Relaxed structures: Bi2Si2O7

Hydrostatic pressure was applied to Bi2Si2O7. The atoms and the lattice relaxed at each pressure.

Bi2Si2O7 (C2/m), relaxed in PBEsol+D3(BJ) (VASP):
{"group": "C2/m", "cell": {"a": 7.073, "b": 9.083, "c": 4.717, "beta": 99.61}, "sites": [["Bi", "4g", 0, 0.3014, 0], ["O", "2c", 0, 0, 0.5], ["O", "4i", 0.1293, 0.5, 0.2613], ["O", "8j", 0.2478, 0.3506, 0.7466], ["Si", "4i", 0.2209, 0, 0.4319]]}

Bi2Si2O7 (C2/m), relaxed in mBEEF (VASP):
{"group": "C2/m", "cell": {"a": 7.065, "b": 9.373, "c": 4.732, "beta": 100.45}, "sites": [["Bi", "4g", 0, 0.3094, 0], ["O", "2c", 0, 0, 0.5], ["O", "4i", 0.1301, 0.5, 0.2731], ["O", "8j", 0.2447, 0.1438, 0.2445], ["Si", "4i", 0.2156, 0, 0.4227]]}

Bi2Si2O7 (C2/m), relaxed in optB88-vdW (SIESTA):
{"group": "C2/m", "cell": {"a": 7.224, "b": 9.347, "c": 4.744, "beta": 99.76}, "sites": [["Bi", "4g", 0, 0.3019, 0], ["O", "2c", 0, 0, 0.5], ["O", "4i", 0.1291, 0.5, 0.2665], ["O", "8j", 0.2477, 0.1485, 0.251], ["Si", "4i", 0.2187, 0, 0.4281]]}

Bi2Si2O7 (C2/m), at 3 GPa, relaxed in r2SCAN (our DFT code):
{"group": "C2/m", "cell": {"a": 7.076, "b": 9.0, "c": 4.7, "beta": 99.26}, "sites": [["Bi", "4g", 0, 0.3, 0], ["O", "2c", 0, 0, 0.5], ["O", "4i", 0.133, 0.5, 0.2552], ["O", "8j", 0.2436, 0.3509, 0.7403], ["Si", "4i", 0.2217, 0, 0.4366]]}

Bi2Si2O7 (C2/m), at 3 GPa, relaxed in PBEsol (our DFT code):
{"group": "C2/m", "cell": {"a": 7.07, "b": 9.016, "c": 4.705, "beta": 99.4}, "sites": [["Bi", "4g", 0, 0.3001, 0], ["O", "2c", 0, 0, 0.5], ["O", "4i", 0.1303, 0.5, 0.2585], ["O", "8j", 0.2459, 0.3499, 0.7439], ["Si", "4i", 0.2217, 0, 0.434]]}

Bi2Si2O7 (C2/m), at 3 GPa, relaxed in mBEEF (VASP):
{"group": "C2/m", "cell": {"a": 7.045, "b": 9.213, "c": 4.696, "beta": 100.07}, "sites": [["Bi", "4g", 0, 0.3059, 0], ["O", "2c", 0, 0, 0.5], ["O", "4i", 0.1305, 0.5, 0.2676], ["O", "8j", 0.2479, 0.1459, 0.2491], ["Si", "4i", 0.2176, 0, 0.4271]]}

Bi2Si2O7 (C2/m), at 3 GPa, relaxed in r2SCAN+D3(BJ)-ATM (our DFT code):
{"group": "C2/m", "cell": {"a": 7.068, "b": 8.894, "c": 4.702, "beta": 98.98}, "sites": [["Bi", "4g", 0, 0.2976, 0], ["O", "2c", 0, 0, 0.5], ["O", "4i", 0.1339, 0.5, 0.2518], ["O", "8j", 0.2411, 0.3495, 0.7369], ["Si", "4i", 0.223, 0, 0.4397]]}

Bi2Si2O7 (C2/m), at 3 GPa, relaxed in optB88-vdW (SIESTA):
{"group": "C2/m", "cell": {"a": 7.202, "b": 8.943, "c": 4.755, "beta": 98.56}, "sites": [["Bi", "4g", 0, 0.293, 0], ["O", "2c", 0, 0, 0.5], ["O", "4i", 0.1339, 0.5, 0.2518], ["O", "8j", 0.2428, 0.3464, 0.7354], ["Si", "4i", 0.2238, 0, 0.4408]]}

Bi2Si2O7 (C2/m), at 6 GPa, relaxed in r2SCAN (our DFT code):
{"group": "C2/m", "cell": {"a": 7.048, "b": 8.643, "c": 4.714, "beta": 98.37}, "sites": [["Bi", "4g", 0, 0.2916, 0], ["O", "2c", 0, 0, 0.5], ["O", "4i", 0.1365, 0.5, 0.2435], ["O", "8j", 0.2352, 0.3462, 0.7295], ["Si", "4i", 0.226, 0, 0.4469]]}

Bi2Si2O7 (C2/m), at 6 GPa, relaxed in PBEsol (our DFT code):
{"group": "C2/m", "cell": {"a": 7.048, "b": 8.647, "c": 4.715, "beta": 98.45}, "sites": [["Bi", "4g", 0, 0.2914, 0], ["O", "2c", 0, 0, 0.5], ["O", "4i", 0.1341, 0.5, 0.2455], ["O", "8j", 0.2371, 0.345, 0.7321], ["Si", "4i", 0.2262, 0, 0.4452]]}

Bi2Si2O7 (C2/m), at 6 GPa, relaxed in mBEEF (VASP):
{"group": "C2/m", "cell": {"a": 7.027, "b": 9.01, "c": 4.674, "beta": 99.51}, "sites": [["Bi", "4g", 0, 0.3016, 0], ["O", "2c", 0, 0, 0.5], ["O", "4i", 0.132, 0.5, 0.2601], ["O", "8j", 0.2472, 0.3515, 0.7439], ["Si", "4i", 0.2201, 0, 0.4333]]}

Bi2Si2O7 (C2/m), at 6 GPa, relaxed in r2SCAN+D3(BJ)-ATM (our DFT code):
{"group": "C2/m", "cell": {"a": 7.033, "b": 8.524, "c": 4.724, "beta": 98.14}, "sites": [["Bi", "4g", 0, 0.2888, 0], ["O", "2c", 0, 0, 0.5], ["O", "4i", 0.1376, 0.5, 0.2399], ["O", "8j", 0.2325, 0.3447, 0.7264], ["Si", "4i", 0.2274, 0, 0.4501]]}

Bi2Si2O7 (C2/m), at 6 GPa, relaxed in optB88-vdW (SIESTA):
{"group": "C2/m", "cell": {"a": 7.152, "b": 8.478, "c": 4.802, "beta": 97.51}, "sites": [["Bi", "4g", 0, 0.2816, 0], ["O", "2c", 0, 0, 0.5], ["O", "4i", 0.1401, 0.5, 0.2361], ["O", "8j", 0.2319, 0.3405, 0.7227], ["Si", "4i", 0.2296, 0, 0.454]]}

Bi2Si2O7 (C2/m), at 12 GPa, relaxed in r2SCAN (our DFT code):
{"group": "C2/m", "cell": {"a": 6.955, "b": 7.994, "c": 4.765, "beta": 97.32}, "sites": [["Bi", "4g", 0, 0.2744, 0], ["O", "2c", 0, 0, 0.5], ["O", "4i", 0.1423, 0.5, 0.2244], ["O", "8j", 0.2206, 0.3377, 0.7151], ["Si", "4i", 0.2335, 0, 0.4634]]}

Bi2Si2O7 (C2/m), at 12 GPa, relaxed in PBEsol (our DFT code):
{"group": "C2/m", "cell": {"a": 6.952, "b": 7.876, "c": 4.783, "beta": 97.18}, "sites": [["Bi", "4g", 0, 0.2704, 0], ["O", "2c", 0, 0, 0.5], ["O", "4i", 0.1414, 0.5, 0.2221], ["O", "8j", 0.2195, 0.3348, 0.7148], ["Si", "4i", 0.2351, 0, 0.4656]]}

Bi2Si2O7 (C2/m), at 12 GPa, relaxed in PBEsol+D3(BJ) (VASP):
{"group": "C2/m", "cell": {"a": 6.893, "b": 7.555, "c": 4.82, "beta": 96.91}, "sites": [["Bi", "4g", 0, 0.2597, 0], ["O", "2c", 0, 0, 0.5], ["O", "4i", 0.1433, 0.5, 0.2124], ["O", "8j", 0.2124, 0.3301, 0.7095], ["Si", "4i", 0.2386, 0, 0.4742]]}

Bi2Si2O7 (C2/m), at 12 GPa, relaxed in mBEEF (VASP):
{"group": "C2/m", "cell": {"a": 6.974, "b": 8.416, "c": 4.694, "beta": 98.06}, "sites": [["Bi", "4g", 0, 0.2871, 0], ["O", "2c", 0, 0, 0.5], ["O", "4i", 0.1378, 0.5, 0.2397], ["O", "8j", 0.2326, 0.3438, 0.7262], ["Si", "4i", 0.2275, 0, 0.4508]]}

Bi2Si2O7 (C2/m), at 12 GPa, relaxed in r2SCAN+D3(BJ)-ATM (our DFT code):
{"group": "C2/m", "cell": {"a": 6.936, "b": 7.895, "c": 4.774, "beta": 97.22}, "sites": [["Bi", "4g", 0, 0.2715, 0], ["O", "2c", 0, 0, 0.5], ["O", "4i", 0.143, 0.5, 0.2218], ["O", "8j", 0.2184, 0.3364, 0.7134], ["Si", "4i", 0.2346, 0, 0.4658]]}

Bi2Si2O7 (C2/m), at 12 GPa, relaxed in optB88-vdW (SIESTA):
{"group": "C2/m", "cell": {"a": 7.024, "b": 7.835, "c": 4.864, "beta": 96.79}, "sites": [["Bi", "4g", 0, 0.2627, 0], ["O", "2c", 0, 0, 0.5], ["O", "4i", 0.1477, 0.5, 0.215], ["O", "8j", 0.2166, 0.3322, 0.7097], ["Si", "4i", 0.2374, 0, 0.4706]]}
